Relaxed structures: P63/mmc WSe2(0001) on P-3m1 MgAl2C2(10-11)

7 cells of WSe2(0001) on 3 of MgAl2C2(10-11), with [11-20] along [1-210]; the film is strained by +2.0% and −3.2% in the plane and +0.7% along its normal. The learned potential PET-MAD placed the film on the substrate, for up to three pairs of terminations. DFT then relaxed up to 6 Å on each side of the interface, with the rest of the substrate held and the rest of the film rigid, and the same atoms of each slab alone.

The interface (42 Al, 42 C, 21 Mg, 56 Se and 28 W atoms), relaxed in r2SCAN+rVV10:
189
Lattice="3.3662 0 0 -1.6831 19.3678 0 0 0 56" pbc="T T F"
Al -0.003 2.27 6.595
Al 1.68 8.726 6.595
Al -0.003 15.182 6.595
C 1.682 3.175 7.035
C -0.001 9.631 7.035
C 1.682 16.087 7.035
Mg 0.002 5.127 7.171
Mg 1.685 11.582 7.171
Mg 0.002 18.038 7.171
C -0.001 0.401 7.409
C 1.682 6.857 7.409
C -0.001 13.313 7.409
Al 1.681 1.175 8.118
Al -0.002 7.631 8.118
Al 1.681 14.086 8.118
Al 1.683 3.653 8.995
Al 0 10.109 8.995
Al 1.683 16.565 8.995
C 0 4.504 9.674
C 1.683 10.96 9.674
C 0 17.415 9.674
Mg 1.682 6.33 9.88
Mg -0.001 12.786 9.88
Mg 1.682 19.241 9.88
C 1.683 1.69 10.052
C 0 8.146 10.052
C 1.683 14.601 10.052
Al -0.001 2.558 10.675
Al 1.683 9.014 10.675
Al 0 15.47 10.675
Al 0 4.968 11.632
Al 1.683 11.424 11.632
Al 0 17.88 11.632
C 1.683 5.821 12.289
C 0 12.277 12.289
C 1.683 18.733 12.289
Mg 1.683 1.19 12.454
Mg 0 7.646 12.454
Mg 1.683 14.102 12.454
C 0 3.015 12.62
C 1.683 9.471 12.62
C 0 15.927 12.62
Al 1.683 3.869 13.277
Al 0 10.325 13.277
Al 1.683 16.78 13.277
Al 1.683 6.284 14.233
Al 0 12.741 14.233
Al 1.683 19.196 14.233
C 1.683 0.682 14.89
C 0 7.138 14.89
C 1.683 13.594 14.89
Mg 0 2.507 15.056
Mg 1.683 8.963 15.056
Mg 0 15.419 15.056
C 1.683 4.332 15.221
C 0 10.788 15.221
C 1.683 17.244 15.221
Al 0 5.185 15.878
Al 1.683 11.641 15.878
Al 0 18.097 15.878
Al 1.683 1.145 16.834
Al 0 7.601 16.834
Al 1.683 14.057 16.834
C 0 1.998 17.491
C 1.683 8.454 17.491
C 0 14.91 17.491
Mg 1.683 3.823 17.657
Mg 0 10.279 17.657
Mg 1.683 16.735 17.657
C 0 5.648 17.822
C 1.683 12.104 17.822
C 0 18.56 17.822
Al 0.004 0.049 18.486
Al 1.681 6.508 18.474
Al -0.002 12.963 18.48
Al 0.002 2.463 19.434
Al 1.664 8.915 19.433
Al 0.017 15.374 19.441
C 1.684 3.324 20.06
C -0.022 9.78 20.063
C 1.705 16.235 20.085
Mg -0.003 5.151 20.228
Mg 1.645 11.597 20.236
Mg 0.042 18.052 20.258
C 0.005 0.519 20.444
C 1.661 6.976 20.419
C 0.017 13.428 20.431
Al 1.687 1.376 21.112
Al -0.024 7.812 21.094
Al 1.703 14.273 21.107
Al 1.675 3.849 21.987
Al -0.061 10.27 21.999
Al 1.755 16.724 22.035
C -0.009 4.654 22.664
C 1.623 11.072 22.687
C 0.073 17.522 22.729
Mg 1.707 6.359 22.913
Mg -0.053 12.784 22.903
Mg -1.657 19.258 22.923
C -0.076 8.316 23.033
C 1.675 1.901 23.056
C 1.77 14.758 23.056
Al -0.003 2.8 23.543
Al 1.604 9.206 23.542
Al 0.086 15.634 23.578
Se 2.302 6.643 26.145
Se 0.6 3.84 26.223
Se 0.665 9.473 26.172
Se 2.299 12.267 26.201
Se 2.291 1.098 26.332
Se 0.571 15.049 26.312
Se -1.097 17.776 26.341
W 0.625 7.577 27.815
W 2.294 4.804 27.868
W 2.327 10.373 27.851
W 0.608 13.124 27.911
W 0.609 2.037 27.978
W -1.105 15.905 27.998
W 0.591 18.642 28.037
Se 2.305 6.7 29.498
Se 0.642 9.438 29.502
Se 0.61 3.958 29.572
Se 2.298 12.192 29.565
Se 0.584 14.95 29.638
Se 2.289 1.173 29.673
Se -1.095 17.739 29.705
Se 0.607 2.014 32.845
Se 2.29 4.781 32.845
Se 0.607 7.548 32.845
Se 2.29 10.315 32.845
Se 0.607 13.081 32.845
Se -1.076 15.848 32.845
Se 0.607 18.615 32.845
W 2.29 1.112 34.519
W 0.607 3.878 34.519
W 2.29 6.645 34.519
W 0.607 9.412 34.519
W 2.29 12.179 34.519
W 0.607 14.946 34.519
W -1.076 17.713 34.519
Se 0.606 2.016 36.193
Se 2.289 4.783 36.193
Se 0.606 7.55 36.193
Se 2.289 10.316 36.193
Se 0.606 13.083 36.193
Se -1.077 15.85 36.193
Se 0.606 18.617 36.193
Se 2.29 1.102 39.433
Se 0.607 3.869 39.433
Se 2.29 6.635 39.433
Se 0.607 9.402 39.433
Se 2.29 12.169 39.433
Se 0.607 14.936 39.433
Se -1.076 17.703 39.433
W 0.607 2.005 41.106
W 2.29 4.771 41.106
W 0.607 7.538 41.106
W 2.29 10.305 41.106
W 0.607 13.072 41.106
W -1.076 15.839 41.106
W 0.607 18.605 41.106
Se 2.291 1.1 42.779
Se 0.608 3.867 42.779
Se 2.291 6.634 42.779
Se 0.608 9.401 42.779
Se 2.291 12.168 42.779
Se 0.608 14.934 42.779
Se -1.075 17.701 42.779
Se 0.614 2.014 46.107
Se 2.297 4.781 46.107
Se 0.614 7.548 46.107
Se 2.297 10.315 46.107
Se 0.614 13.081 46.107
Se -1.069 15.848 46.107
Se 0.614 18.615 46.107
W 2.297 1.113 47.775
W 0.614 3.88 47.775
W 2.297 6.647 47.775
W 0.614 9.414 47.775
W 2.297 12.18 47.775
W 0.614 14.947 47.775
W -1.069 17.714 47.775
Se 0.616 2.018 49.446
Se 2.299 4.785 49.446
Se 0.616 7.552 49.446
Se 2.299 10.318 49.446
Se 0.616 13.085 49.446
Se -1.068 15.852 49.446
Se 0.615 18.619 49.446

The strained slab of P63/mmc WSe2(0001) alone (56 Se and 28 W atoms), relaxed in r2SCAN+rVV10:
84
Lattice="3.3662 0 0 -1.6831 19.3678 0 0 0 38.4" pbc="T T F"
Se 2.252 1.107 7.585
Se 0.569 3.873 7.585
Se 2.252 6.64 7.585
Se 0.569 9.407 7.585
Se 2.252 12.174 7.585
Se 0.569 14.941 7.585
Se -1.114 17.707 7.585
W 0.569 2.009 9.256
W 2.252 4.776 9.256
W 0.569 7.542 9.256
W 2.252 10.309 9.256
W 0.569 13.076 9.256
W -1.114 15.843 9.256
W 0.569 18.61 9.256
Se 2.252 1.106 10.929
Se 0.569 3.873 10.929
Se 2.252 6.64 10.929
Se 0.569 9.407 10.928
Se 2.252 12.174 10.928
Se 0.569 14.941 10.929
Se -1.114 17.708 10.929
Se 0.554 2.017 14.233
Se 2.237 4.784 14.233
Se 0.554 7.551 14.233
Se 2.237 10.318 14.233
Se 0.554 13.084 14.233
Se -1.129 15.851 14.233
Se 0.554 18.618 14.233
W 2.237 1.115 15.908
W 0.554 3.881 15.908
W 2.237 6.648 15.908
W 0.554 9.415 15.908
W 2.237 12.182 15.908
W 0.554 14.949 15.908
W -1.129 17.716 15.908
Se 0.553 2.019 17.581
Se 2.236 4.786 17.581
Se 0.553 7.552 17.581
Se 2.236 10.319 17.581
Se 0.553 13.086 17.581
Se -1.13 15.853 17.581
Se 0.553 18.62 17.581
Se 2.237 1.105 20.821
Se 0.554 3.872 20.821
Se 2.237 6.638 20.821
Se 0.554 9.405 20.821
Se 2.237 12.172 20.821
Se 0.554 14.939 20.821
Se -1.129 17.706 20.821
W 0.554 2.007 22.494
W 2.237 4.774 22.494
W 0.554 7.541 22.494
W 2.237 10.308 22.494
W 0.554 13.075 22.494
W -1.129 15.842 22.494
W 0.554 18.608 22.494
Se 2.238 1.103 24.167
Se 0.555 3.87 24.167
Se 2.238 6.637 24.167
Se 0.555 9.404 24.167
Se 2.238 12.171 24.167
Se 0.555 14.938 24.167
Se -1.129 17.704 24.167
Se 0.561 2.017 27.495
Se 2.244 4.784 27.495
Se 0.561 7.551 27.495
Se 2.244 10.318 27.495
Se 0.561 13.084 27.495
Se -1.122 15.851 27.495
Se 0.561 18.618 27.495
W 2.244 1.116 29.163
W 0.561 3.883 29.163
W 2.244 6.65 29.163
W 0.561 9.417 29.163
W 2.244 12.183 29.163
W 0.561 14.95 29.163
W -1.122 17.717 29.163
Se 0.562 2.021 30.834
Se 2.245 4.788 30.834
Se 0.562 7.555 30.834
Se 2.245 10.321 30.834
Se 0.562 13.088 30.834
Se -1.121 15.855 30.834
Se 0.562 18.622 30.834
